Relaxed surfaces of PdNi2Co15 (P-62m)

Miller indices refer to the conventional cell with roughly a = 4.3 Å, c = 12.1 Å. A slab's termination, or an adsorbate's site, needn't be the most stable one. Unless it was free, the lattice is the bulk crystal's, which may come from another functional.

A (0001) slab (15 Co, 2 Ni and 1 Pd atoms, net moment 29.1 μB), relaxed in r2SCAN with the first 6 atoms held:
18
Lattice="4.3143 0 0 -2.1571 3.7363 0 0 0 24.3664" pbc="T T F"
Co 1.43 0 11.133
Co -0.715 1.239 11.133
Co 1.442 2.498 11.133
Co 2.157 1.245 13.134
Co 0 2.491 13.134
Co 0 0 13.192
Co 1.442 0 7.177
Co -0.721 1.249 7.177
Co 1.436 2.487 7.177
Co 0 0 9.081
Co 2.157 1.245 9.109
Co 0 2.491 9.109
Co 1.451 0 15.141
Co -0.726 1.257 15.141
Co 1.432 2.48 15.141
Ni 2.157 1.245 17.134
Ni 0 2.491 17.134
Pd 0 0 17.302
